Relaxed structures: F-43m ZnSe(110) on Fm-3m K2Se(110)

6 cells of ZnSe(110) on 3 of K2Se(110), with [1-11] along [1-1-2]; the film is strained by −4.3% and −4.3% in the plane and +3.6% along its normal. The learned potential PET-MAD placed the film on the substrate, for up to three pairs of terminations. DFT then relaxed up to 6 Å on each side of the interface, with the rest of the substrate held and the rest of the film rigid, and the same atoms of each slab alone.

The interface (42 K, 81 Se and 60 Zn atoms), relaxed in r2SCAN+rVV10:
183
Lattice="5.3996 7.6361 0 -10.7991 7.6361 0 0 0 51.2" pbc="T T F"
K -8.104 5.866 6.812
K -2.704 5.866 6.812
K 2.695 5.866 6.812
K -8.104 9.407 6.816
K -2.705 9.407 6.816
K 2.695 9.407 6.816
Se -5.407 7.634 6.953
Se -0.007 7.634 6.953
Se 5.392 7.634 6.953
Se -2.707 3.818 9.41
Se 2.693 3.818 9.41
Se -2.707 11.454 9.41
K -0.004 1.921 9.525
K -5.403 5.715 9.53
K -0.003 5.715 9.53
K -5.404 9.557 9.525
K -0.004 9.557 9.525
K -5.403 13.352 9.53
Se 0 0 12.177
K -2.7 1.909 12.177
K -8.099 5.727 12.177
K -2.7 5.727 12.177
K 2.7 5.727 12.177
Se -5.4 7.636 12.177
Se 0 7.636 12.177
K -8.099 9.545 12.177
K -2.7 9.545 12.177
K 0 1.909 14.877
Se -2.7 3.818 14.877
Se 2.7 3.818 14.877
K -5.4 5.727 14.877
K 0 5.727 14.877
K -5.4 9.545 14.877
K 0 9.545 14.877
Se -2.7 11.454 14.877
K -5.4 13.363 14.877
Se 0 0 17.576
K -2.7 1.909 17.576
K -8.099 5.727 17.576
K -2.7 5.727 17.576
K 2.7 5.727 17.576
Se -5.4 7.636 17.576
Se 0 7.636 17.576
K -8.099 9.545 17.576
K -2.7 9.545 17.576
K -5.364 5.509 20.022
K -5.397 9.668 20.075
K 0.095 2.092 20.286
Se -2.758 3.683 20.259
K -0.047 5.579 20.301
K -0.07 9.42 20.293
Se -2.74 11.492 20.264
Se -7.984 11.604 20.323
K -5.41 13.534 20.326
Se -5.296 7.501 22.35
K -8.247 5.978 22.808
K -2.618 9.473 22.847
K 2.427 9.473 22.933
Se -0.164 7.201 22.963
Se 0.164 0.695 23.123
K -7.714 9.687 23.065
K -2.793 5.395 23.313
K 2.927 6.031 23.318
Zn -5.185 7.336 24.698
Zn 0.391 1.916 25.247
Zn -0.834 7.596 25.291
Se 1.91 3.965 25.428
Se -5.266 13.019 25.421
Se -1.658 3.181 25.507
Se 0.123 9.799 25.486
Se -7.344 7.063 25.561
Se -3.248 8.245 25.592
Zn -6.7 11.338 26.23
Zn 2.249 9.174 26.274
Zn -3.076 12.751 26.286
Se -4.384 5.165 27.49
Zn 1.449 5.248 27.488
Se -0.691 6.286 27.45
Zn -5.658 14.318 27.538
Zn -2.146 4.357 27.605
Se 2.816 7.32 27.625
Se -9.846 8.724 27.572
Zn -3.744 9.11 27.741
Zn -0.115 10.741 27.714
Zn -7.577 7.984 27.784
Se -6.052 9.829 27.87
Se -2.491 11.179 27.873
Zn 0.579 2.239 29.705
Se -1.676 3.041 29.659
Se 1.925 4.24 29.675
Zn -4.711 6.006 29.677
Zn -1.057 7.325 29.651
Zn 2.48 8.61 29.722
Se 0.206 9.364 29.709
Se -5.282 13.192 29.686
Se -7.016 6.774 29.776
Se -3.359 7.993 29.814
Zn -6.586 11.192 29.797
Zn -3.009 12.482 29.825
Zn -2.052 4.164 31.797
Se -4.33 4.878 31.798
Zn 1.547 5.437 31.797
Se -0.73 6.151 31.798
Se 2.87 7.424 31.798
Zn -7.452 7.982 31.797
Se -9.729 8.697 31.798
Zn -3.852 9.255 31.797
Se -6.13 9.969 31.798
Zn -0.252 10.527 31.797
Se -2.53 11.242 31.798
Zn -5.652 14.345 31.797
Zn 0.647 2.255 33.865
Se -1.63 2.969 33.866
Se 1.97 4.242 33.866
Zn -4.752 6.073 33.865
Se -7.029 6.787 33.866
Zn -1.152 7.346 33.865
Se -3.43 8.06 33.866
Zn 2.447 8.618 33.865
Se 0.17 9.333 33.866
Zn -6.552 11.164 33.865
Zn -2.952 12.436 33.865
Se -5.23 13.151 33.866
Zn -2.052 4.164 35.933
Se -4.33 4.878 35.934
Zn 1.547 5.437 35.933
Se -0.73 6.151 35.934
Se 2.87 7.424 35.934
Zn -7.452 7.982 35.933
Se -9.729 8.697 35.934
Zn -3.852 9.255 35.933
Se -6.13 9.969 35.934
Zn -0.252 10.527 35.933
Se -2.53 11.242 35.934
Zn -5.652 14.345 35.933
Zn 0.647 2.255 38.001
Se -1.63 2.969 38.001
Se 1.97 4.242 38.001
Zn -4.752 6.073 38.001
Se -7.029 6.787 38.001
Zn -1.152 7.346 38.001
Se -3.43 8.06 38.001
Zn 2.447 8.618 38.001
Se 0.17 9.333 38.001
Zn -6.552 11.164 38.001
Zn -2.952 12.436 38.001
Se -5.23 13.151 38.001
Zn -2.058 4.184 40.029
Zn 1.542 5.457 40.029
Zn -7.458 8.002 40.029
Zn -3.858 9.275 40.029
Zn -0.258 10.547 40.029
Zn -5.658 14.365 40.029
Se -4.339 4.905 40.095
Se -0.739 6.177 40.095
Se 2.861 7.45 40.095
Se -9.739 8.723 40.095
Se -6.139 9.995 40.095
Se -2.539 11.268 40.095
Se -1.629 2.96 42.077
Se 1.971 4.232 42.077
Se -7.028 6.778 42.077
Se -3.429 8.05 42.077
Se 0.171 9.323 42.077
Se -5.229 13.141 42.077
Zn 0.656 2.227 42.243
Zn -4.744 6.045 42.243
Zn -1.144 7.318 42.243
Zn 2.456 8.59 42.243
Zn -6.544 11.136 42.243
Zn -2.944 12.408 42.243
Zn -2.196 4.553 43.724
Zn 1.404 5.825 43.724
Zn 5.004 7.098 43.724
Zn -7.595 8.371 43.724
Zn -3.996 9.644 43.724
Zn -0.396 10.916 43.724
Se -4.384 5.018 44.408
Se -0.784 6.29 44.408
Se 2.815 7.563 44.408
Se -9.784 8.836 44.408
Se -6.184 10.108 44.408
Se -2.584 11.381 44.408

The strained slab of F-43m ZnSe(110) alone (60 Se and 60 Zn atoms), relaxed in r2SCAN+rVV10:
120
Lattice="5.3996 7.6361 0 -10.7991 7.6361 0 0 0 33.6" pbc="T T F"
Se -1.681 3.114 7.291
Se 1.919 4.386 7.291
Se -7.08 6.932 7.291
Se -3.481 8.204 7.291
Se 0.119 9.477 7.291
Se -5.281 13.295 7.291
Zn 0.507 2.649 7.976
Zn -4.892 6.467 7.976
Zn -1.292 7.74 7.976
Zn 2.307 9.012 7.976
Zn -6.692 11.558 7.976
Zn -3.092 12.831 7.976
Zn -2.041 4.141 9.455
Zn 1.559 5.414 9.455
Zn -7.44 7.959 9.455
Zn -3.84 9.232 9.455
Zn -0.241 10.505 9.455
Zn -5.64 14.323 9.455
Se -4.325 4.874 9.623
Se -0.725 6.146 9.623
Se 2.874 7.419 9.623
Se -9.725 8.692 9.623
Se -6.125 9.964 9.623
Se -2.525 11.237 9.623
Se -1.636 3.002 11.605
Se 1.964 4.274 11.605
Se -7.036 6.82 11.605
Se -3.436 8.092 11.605
Se 0.164 9.365 11.605
Se -5.236 13.183 11.605
Zn 0.645 2.281 11.67
Zn -4.755 6.099 11.67
Zn -1.155 7.372 11.67
Zn 2.445 8.644 11.67
Zn -6.554 11.19 11.67
Zn -2.955 12.463 11.67
Zn -2.049 4.169 13.698
Se -4.326 4.884 13.698
Zn 1.551 5.442 13.698
Se -0.727 6.156 13.698
Se 2.873 7.429 13.698
Zn -7.448 7.987 13.698
Se -9.726 8.702 13.698
Zn -3.849 9.26 13.698
Se -6.126 9.975 13.698
Zn -0.249 10.533 13.698
Se -2.526 11.247 13.698
Zn -5.649 14.351 13.698
Zn 0.651 2.26 15.766
Se -1.627 2.975 15.766
Se 1.973 4.247 15.766
Zn -4.749 6.078 15.766
Se -7.026 6.793 15.766
Zn -1.149 7.351 15.766
Se -3.426 8.066 15.766
Zn 2.451 8.624 15.766
Se 0.173 9.338 15.766
Zn -6.548 11.169 15.766
Zn -2.949 12.442 15.766
Se -5.226 13.156 15.766
Zn -2.049 4.169 17.834
Se -4.326 4.884 17.834
Zn 1.551 5.442 17.834
Se -0.727 6.156 17.834
Se 2.873 7.429 17.834
Zn -7.448 7.987 17.834
Se -9.726 8.702 17.834
Zn -3.849 9.26 17.834
Se -6.126 9.975 17.834
Zn -0.249 10.533 17.834
Se -2.526 11.247 17.834
Zn -5.649 14.351 17.834
Zn 0.651 2.26 19.901
Se -1.627 2.975 19.902
Se 1.973 4.247 19.902
Zn -4.749 6.078 19.901
Se -7.026 6.793 19.902
Zn -1.149 7.351 19.901
Se -3.426 8.066 19.902
Zn 2.451 8.624 19.901
Se 0.173 9.338 19.902
Zn -6.548 11.169 19.901
Zn -2.949 12.442 19.901
Se -5.226 13.156 19.902
Zn -2.055 4.189 21.929
Zn 1.545 5.462 21.929
Zn -7.454 8.007 21.929
Zn -3.854 9.28 21.929
Zn -0.255 10.553 21.929
Zn -5.654 14.371 21.929
Se -4.335 4.91 21.996
Se -0.736 6.183 21.996
Se 2.864 7.455 21.996
Se -9.735 8.728 21.996
Se -6.135 10.001 21.996
Se -2.536 11.274 21.996
Se -1.626 2.965 23.978
Se 1.974 4.238 23.978
Se -7.025 6.783 23.978
Se -3.425 8.056 23.978
Se 0.174 9.328 23.978
Se -5.225 13.146 23.978
Zn 0.659 2.232 24.144
Zn -4.74 6.05 24.144
Zn -1.141 7.323 24.144
Zn 2.459 8.596 24.144
Zn -6.54 11.141 24.144
Zn -2.94 12.414 24.144
Zn -2.192 4.558 25.625
Zn 1.407 5.831 25.625
Zn 5.007 7.104 25.625
Zn -7.592 8.376 25.625
Zn -3.992 9.649 25.625
Zn -0.393 10.922 25.625
Se -4.381 5.023 26.309
Se -0.781 6.296 26.309
Se 2.819 7.568 26.309
Se -9.78 8.841 26.309
Se -6.181 10.114 26.309
Se -2.581 11.386 26.309
